Relaxed structures: Fd-3m CoCr2O4(100) on Fd-3m ZnCr2O4(100)

1 cell of CoCr2O4(100) on 1 of ZnCr2O4(100), with [01-1] along [011]; the film is strained by +0.5% and −0.7% in the plane and +0.1% along its normal. The learned potential PET-MAD placed the film on the substrate, for up to three pairs of terminations. DFT then relaxed up to 6 Å on each side of the interface, with the rest of the substrate held and the rest of the film rigid, and the same atoms of each slab alone.

The interface (9 Co, 36 Cr, 72 O and 9 Zn atoms), relaxed in r2SCAN+rVV10:
126
Lattice="5.8641 0 0 -0.0701 5.8637 0 0 0 51.2" pbc="T T F"
O 0.386 0.128 6.592
O 2.293 2.94 6.988
Cr 1.266 1.533 7.062
Zn -0.014 4.917 8.068
Cr 2.898 3.001 8.797
O 4.161 1.53 8.921
O 1.526 1.418 9
O 4.214 4.498 9.025
Cr 2.959 0.134 9.238
O 1.581 4.51 9.152
Zn 5.731 1.479 10.079
O 2.897 3.095 10.962
Cr 1.427 4.387 11.119
Cr 4.345 4.372 11.119
O 2.903 5.741 11.117
O 5.818 3.069 11.211
O 5.789 5.723 11.209
Zn 2.915 1.546 12.16
O 1.291 4.415 13.102
O 4.468 4.38 13.102
Cr 0 0 13.201
Cr -0.035 2.932 13.201
O 4.503 1.449 13.301
O 1.326 1.483 13.301
Zn 2.88 4.398 14.244
O 5.845 0.122 15.188
O -0.016 2.809 15.188
Cr 1.448 1.466 15.287
Cr 4.381 1.466 15.287
O 2.913 0.122 15.386
O 2.916 2.809 15.386
Zn -0.052 4.398 16.33
O 1.571 1.449 17.273
O 4.258 1.483 17.273
Cr 2.932 0 17.373
Cr 2.897 2.932 17.373
O 1.536 4.38 17.472
O 4.223 4.415 17.472
Zn -0.018 1.466 18.416
O 2.878 3.054 19.359
O 2.881 5.741 19.359
Cr 1.413 4.398 19.458
Cr 4.346 4.398 19.458
O 5.81 3.054 19.558
O -0.051 5.741 19.558
Zn 2.914 1.466 20.501
O 1.288 4.415 21.441
O 4.471 4.383 21.441
Cr 5.863 0.003 21.54
Cr -0.035 2.933 21.54
O 1.323 1.484 21.641
O 4.506 1.452 21.639
Zn 2.879 4.4 22.582
O 5.844 0.131 23.523
O -0.018 2.81 23.523
Cr 1.446 1.471 23.625
Cr 4.378 1.472 23.623
O 2.914 0.132 23.716
O 2.912 2.811 23.727
Zn -0.052 4.402 24.658
O 1.573 1.455 25.606
O 4.256 1.495 25.611
Cr 2.939 0.018 25.695
Cr 2.891 2.947 25.71
O 1.54 4.404 25.794
O 4.22 4.421 25.793
Co -0.013 1.461 26.751
O 2.882 3.055 27.7
O 2.878 5.725 27.678
Cr 1.418 4.389 27.774
Cr 4.343 4.388 27.774
O 5.817 3.059 27.875
O -0.056 5.724 27.875
Co 2.916 1.449 28.822
O 1.282 4.405 29.758
O 4.479 4.383 29.757
O 4.516 1.448 29.947
O 1.315 1.476 29.946
Cr 5.828 2.929 29.854
Cr -0.066 5.858 29.853
Co 2.881 4.393 30.888
O 0.014 0.133 31.837
O 5.816 2.792 31.838
Cr 1.45 1.461 31.923
Cr 4.382 1.462 31.923
O 2.947 0.132 32.009
O 2.883 2.791 32.01
Co -0.051 4.394 32.963
O 1.588 1.43 33.916
O 4.245 1.492 33.916
Cr 2.898 2.928 34.001
Cr 2.864 5.86 34
O 1.554 4.362 34.085
O 4.21 4.425 34.086
Co -0.015 1.461 35.039
O 2.911 3.065 35.991
O 2.849 5.723 35.992
Cr 1.415 4.394 36.077
Cr 4.347 4.393 36.077
O -0.02 3.064 36.163
O 5.78 5.723 36.164
Co 2.916 1.462 37.117
O 1.278 4.424 38.07
O 4.485 4.362 38.07
O 4.521 1.431 38.239
O 1.313 1.493 38.24
Cr -0.033 2.928 38.154
Cr -0.069 5.86 38.156
Co 2.88 4.381 39.168
O -0.001 0.133 40.149
Cr 4.378 1.442 40.229
Cr 1.441 1.486 40.249
O -0.03 2.795 40.152
O 2.893 0.128 40.281
O 2.922 2.79 40.309
Co 0.017 4.4 41.284
O 4.188 1.419 42.205
Cr 2.802 5.81 42.219
O 1.611 1.467 42.29
Cr 2.955 2.945 42.276
O 1.639 4.326 42.427
O 4.222 4.459 42.469
Co 5.794 1.447 43.521
Cr 5.331 4.353 44.213
O 4.879 2.736 44.549
O 0.209 5.833 44.588

The strained slab of Fd-3m CoCr2O4(100) alone (9 Co, 18 Cr and 36 O atoms), relaxed in r2SCAN+rVV10:
63
Lattice="5.8641 0 0 -0.0701 5.8637 0 0 0 33.6" pbc="T T F"
O 4.313 0.821 7.443
O 1.59 4.937 7.696
Cr 2.654 0.497 7.904
Co 5.478 1.439 8.673
Cr 1.417 4.409 9.528
O 2.885 3.127 9.557
O 5.778 3.064 9.655
Cr 4.287 4.393 9.704
O 2.864 5.772 9.693
O 5.777 5.729 9.755
Co 2.893 1.592 10.688
O 1.261 4.39 11.591
O 4.471 4.379 11.609
Cr -0.035 2.927 11.693
Cr -0.062 5.859 11.7
O 1.302 1.486 11.805
O 4.512 1.456 11.802
Co 2.844 4.401 12.726
O 0.013 0.141 13.685
O 5.816 2.799 13.685
Cr 1.449 1.469 13.771
Cr 4.381 1.469 13.771
O 2.946 0.14 13.857
O 2.882 2.799 13.857
Co -0.052 4.402 14.81
Cr 2.933 0.004 15.848
O 1.588 1.438 15.763
O 4.244 1.5 15.764
Cr 2.898 2.935 15.849
O 1.553 4.37 15.932
O 4.209 4.433 15.934
Co -0.016 1.468 16.886
O 2.91 3.072 17.839
O 2.849 5.731 17.839
Cr 1.414 4.401 17.925
Cr 4.346 4.401 17.925
O -0.021 3.072 18.011
O 5.78 5.73 18.011
Co 2.915 1.47 18.964
O 1.277 4.431 19.918
O 4.485 4.37 19.918
Cr 0 0.003 20.003
Cr -0.034 2.936 20.002
O 4.52 1.438 20.086
O 1.312 1.501 20.088
Co 2.879 4.388 21.015
O -0.001 0.14 21.997
O -0.031 2.802 22
O 2.892 0.135 22.129
Cr 4.378 1.45 22.076
Cr 1.44 1.493 22.096
O 2.921 2.798 22.156
Co 0.017 4.407 23.132
O 4.187 1.427 24.053
O 1.61 1.474 24.137
Cr 2.954 2.952 24.124
Cr 2.802 5.817 24.066
O 1.639 4.333 24.275
O 4.222 4.467 24.317
Co 5.793 1.454 25.368
Cr 5.33 4.36 26.06
O 4.879 2.744 26.396
O 0.209 5.841 26.436

The interface (9 Co, 36 Cr, 72 O and 9 Zn atoms), relaxed in r2SCAN+rVV10:
126
Lattice="5.8641 0 0 -0.0701 5.8637 0 0 0 51.2" pbc="T T F"
O 5.64 0.025 6.664
O 0.963 3.127 6.76
Cr 0.5 1.507 7.068
Zn 0.007 4.417 7.759
O 1.57 1.398 8.822
O 4.154 1.536 8.841
Cr 2.834 2.919 8.993
O 4.186 4.396 8.98
Cr 2.992 0.053 9.065
O 1.605 4.446 9.082
Zn 5.77 1.459 9.996
O 2.878 3.068 10.963
Cr 4.354 4.374 11.031
O 2.906 5.735 10.997
O 5.822 3.061 11.132
Cr 1.419 4.415 11.052
O -0.068 5.73 11.136
Zn 2.916 1.482 12.11
O 1.291 4.415 13.03
O 4.468 4.38 13.03
Cr 0 0 13.129
Cr -0.035 2.932 13.129
O 4.503 1.449 13.229
O 1.326 1.483 13.229
Zn 2.88 4.398 14.172
O 5.845 0.122 15.116
O -0.016 2.809 15.116
Cr 1.448 1.466 15.215
Cr 4.381 1.466 15.215
O 2.913 0.122 15.314
O 2.916 2.809 15.314
Zn -0.052 4.398 16.258
O 1.571 1.449 17.201
O 4.258 1.483 17.201
Cr 2.932 0 17.301
Cr 2.897 2.932 17.301
O 1.536 4.38 17.4
O 4.223 4.415 17.4
Zn -0.018 1.466 18.344
O 2.878 3.054 19.287
O 2.881 5.741 19.287
Cr 1.413 4.398 19.386
Cr 4.346 4.398 19.386
O 5.81 3.054 19.486
O -0.051 5.741 19.486
Zn 2.914 1.466 20.431
O 1.288 4.415 21.368
O 4.47 4.383 21.368
Cr 5.863 0.003 21.469
Cr -0.035 2.933 21.469
O 1.323 1.484 21.569
O 4.507 1.452 21.567
Zn 2.879 4.4 22.511
O 5.844 0.13 23.45
O -0.018 2.811 23.45
O 2.915 0.133 23.643
Cr 1.446 1.471 23.554
Cr 4.379 1.471 23.552
O 2.912 2.81 23.653
Zn -0.052 4.402 24.588
O 1.573 1.454 25.533
O 4.256 1.495 25.538
Cr 2.939 0.018 25.624
Cr 2.891 2.947 25.638
O 1.54 4.404 25.721
O 4.219 4.42 25.72
Co -0.013 1.461 26.681
O 2.882 3.054 27.627
O 2.877 5.725 27.605
Cr 1.418 4.389 27.703
Cr 4.343 4.388 27.702
O 5.817 3.059 27.802
O -0.056 5.723 27.802
Co 2.916 1.449 28.751
O 1.282 4.406 29.685
O 4.479 4.384 29.684
Cr 5.827 2.929 29.783
Cr -0.067 5.858 29.781
O 4.516 1.448 29.873
O 1.315 1.476 29.873
Co 2.88 4.394 30.817
O 0.014 0.133 31.765
O 5.816 2.792 31.765
O 2.946 0.133 31.937
Cr 1.45 1.462 31.851
Cr 4.382 1.462 31.851
O 2.883 2.792 31.937
Co -0.052 4.395 32.89
O 1.588 1.431 33.843
O 4.244 1.492 33.844
Cr 2.898 2.928 33.929
Cr 2.863 5.861 33.928
O 1.553 4.363 34.012
O 4.21 4.426 34.014
Co -0.016 1.462 34.966
O 2.911 3.065 35.919
O 2.849 5.724 35.919
Cr 1.415 4.394 36.005
Cr 4.347 4.394 36.005
O -0.021 3.064 36.091
O 5.78 5.723 36.092
Co 2.915 1.463 37.044
O 1.277 4.424 37.998
O 4.485 4.363 37.998
Cr -0.034 2.929 38.082
Cr -0.069 5.86 38.083
O 4.521 1.431 38.167
O 1.313 1.494 38.168
Co 2.879 4.381 39.096
O -0.001 0.133 40.077
O -0.03 2.795 40.08
O 2.893 0.128 40.209
Cr 4.378 1.443 40.156
Cr 1.44 1.486 40.176
O 2.922 2.791 40.237
Co 0.017 4.401 41.212
O 4.188 1.42 42.133
Cr 2.802 5.811 42.147
O 1.61 1.467 42.218
Cr 2.954 2.945 42.204
O 1.639 4.326 42.355
O 4.222 4.46 42.397
Co 5.793 1.447 43.449
Cr 5.331 4.353 44.141
O 4.879 2.737 44.476
O 0.209 5.834 44.516

The interface (9 Co, 36 Cr, 72 O and 9 Zn atoms), relaxed in r2SCAN+rVV10:
126
Lattice="5.8641 0 0 -0.0701 5.8637 0 0 0 51.2" pbc="T T F"
O 5.64 0.025 6.541
O 0.963 3.127 6.637
Cr 0.5 1.507 6.945
Zn 0.007 4.417 7.636
O 1.57 1.398 8.699
O 4.154 1.536 8.718
Cr 2.992 0.053 8.941
Cr 2.834 2.919 8.87
O 4.186 4.396 8.858
O 1.605 4.446 8.959
Zn 5.77 1.459 9.873
O 2.878 3.068 10.84
Cr 1.419 4.415 10.929
Cr 4.354 4.374 10.908
O 2.906 5.735 10.874
O 5.822 3.061 11.009
O -0.068 5.73 11.013
Zn 2.916 1.482 11.987
O 1.291 4.415 12.907
O 4.468 4.38 12.907
Cr 0 0 13.006
Cr -0.035 2.932 13.006
O 4.503 1.449 13.106
O 1.326 1.483 13.106
Zn 2.88 4.398 14.049
O 5.845 0.122 14.993
O -0.016 2.809 14.993
Cr 1.448 1.466 15.092
Cr 4.381 1.466 15.092
O 2.913 0.122 15.191
O 2.916 2.809 15.191
Zn -0.052 4.398 16.135
O 1.571 1.449 17.078
O 4.258 1.483 17.078
Cr 2.932 0 17.178
Cr 2.897 2.932 17.178
O 1.536 4.38 17.277
O 4.223 4.415 17.277
Zn -0.018 1.466 18.221
O 2.878 3.054 19.164
O 2.881 5.741 19.164
Cr 1.413 4.398 19.263
Cr 4.346 4.398 19.263
O 5.81 3.054 19.363
O -0.051 5.741 19.363
Zn 2.952 1.466 20.297
O 1.307 4.423 21.243
O 4.493 4.406 21.233
Cr 0.033 0.018 21.343
O 1.333 1.549 21.398
O 4.525 1.462 21.448
Cr 5.823 2.969 21.364
Zn 2.942 4.396 22.39
O 0.05 0.173 23.294
Cr 1.507 1.579 23.318
O 2.849 0.146 23.424
Cr 4.376 1.409 23.435
O -0.016 2.789 23.423
O 2.969 2.821 23.552
Zn 1.225 5.441 24.644
O 4.366 1.447 25.416
O 1.414 1.445 25.467
Cr 5.749 2.812 25.516
Cr 2.954 2.806 25.565
O 4.37 4.095 25.616
O 1.424 4.021 25.723
Co 4.33 5.716 26.563
O 0.109 2.71 27.494
O 2.778 2.739 27.549
Cr 1.465 1.28 27.571
Cr 1.429 4.193 27.66
O 0.086 5.671 27.699
O 2.733 5.693 27.705
Co 4.395 2.772 28.646
O 1.477 1.178 29.549
O 1.417 4.372 29.615
Cr -0.053 5.705 29.678
Cr 2.881 5.711 29.68
O 4.417 1.174 29.772
O 4.349 4.374 29.773
Co 1.453 2.759 30.72
Cr 4.401 1.308 31.749
Cr 4.367 4.24 31.749
O 3.019 5.722 31.663
O 5.678 5.692 31.663
O 3.054 2.791 31.836
O 5.714 2.759 31.835
Co 1.416 5.707 32.789
O 4.369 1.445 33.742
O 4.399 4.102 33.742
Cr -0.015 2.774 33.826
Cr 2.918 2.775 33.827
O 1.436 1.445 33.912
O 1.467 4.102 33.911
Co 4.349 5.705 34.865
O 0.122 2.79 35.818
O 2.781 2.76 35.817
Cr 1.47 1.308 35.903
Cr 1.434 4.24 35.903
O 0.087 5.723 35.99
O 2.747 5.691 35.989
Co 4.383 2.775 36.943
O 1.502 1.171 37.896
O 1.402 4.377 37.896
Cr -0.049 5.707 37.981
Cr 2.882 5.706 37.98
O 4.434 1.17 38.065
O 4.333 4.377 38.066
Co 1.53 2.776 39.016
O 3.021 5.699 39.972
O 5.67 5.697 39.974
Cr 4.391 1.32 40.059
O 5.723 2.814 40.056
Cr 4.337 4.241 40.059
O 3.081 2.774 40.211
Co 1.43 5.59 41.098
Cr 0.118 2.804 41.937
O 4.511 1.48 42.026
O 1.419 1.387 42.177
O 4.466 4.109 42.155
O 1.501 4.021 42.253
Cr 2.986 2.775 42.384
Co 4.862 5.751 43.108
Cr 1.536 1.126 44.115
O 2.934 2.165 44.19
O 0.142 0.229 44.582

The strained slab of Fd-3m CoCr2O4(100) alone (9 Co, 18 Cr and 36 O atoms), relaxed in r2SCAN+rVV10:
63
Lattice="5.8641 0 0 -0.0701 5.8637 0 0 0 33.6" pbc="T T F"
O 1.489 1.186 7.503
O 4.426 0.533 7.605
Cr 0.01 1.264 8.459
Cr 2.975 1.265 8.465
Co 4.373 4.574 8.583
O 3.013 3.074 9.058
O 5.762 3.059 9.053
Cr 1.446 4.218 9.457
O 0.018 5.574 9.54
O 2.858 5.576 9.545
Co 4.387 2.755 10.506
O 1.438 4.353 11.373
O 1.504 1.154 11.487
Cr -0.007 5.74 11.508
Cr 2.878 5.742 11.511
O 4.437 1.187 11.594
O 4.369 4.382 11.614
Co 1.472 2.742 12.527
O 3.037 5.748 13.492
O 5.697 5.718 13.491
Cr 4.42 1.334 13.577
Cr 4.386 4.266 13.577
O 3.073 2.817 13.664
O 5.732 2.785 13.663
Co 1.435 5.732 14.617
O 4.388 1.471 15.57
O 4.418 4.128 15.57
O 1.455 1.471 15.74
Cr 0.004 2.8 15.654
Cr 2.937 2.8 15.655
O 1.486 4.128 15.739
Co 4.368 5.731 16.693
O 0.14 2.816 17.646
O 2.8 2.786 17.645
Cr 1.489 1.334 17.731
Cr 1.453 4.266 17.731
O 0.106 5.749 17.818
O 2.765 5.717 17.817
Co 4.402 2.8 18.771
O 1.521 1.196 19.724
O 1.421 4.403 19.724
Cr -0.031 5.732 19.809
Cr 2.901 5.732 19.808
O 4.453 1.196 19.893
O 4.352 4.403 19.894
Co 1.549 2.802 20.844
O 3.04 5.725 21.8
O 5.688 5.723 21.802
Cr 4.41 1.346 21.887
O 5.742 2.84 21.884
Cr 4.355 4.267 21.887
O 3.1 2.8 22.039
Co 1.448 5.616 22.926
Cr 0.137 2.83 23.765
O 4.529 1.505 23.854
O 1.438 1.413 24.005
O 4.485 4.135 23.983
O 1.52 4.047 24.081
Cr 3.005 2.801 24.212
Co 4.881 5.777 24.936
Cr 1.555 1.152 25.943
O 2.953 2.191 26.018
O 0.16 0.255 26.41
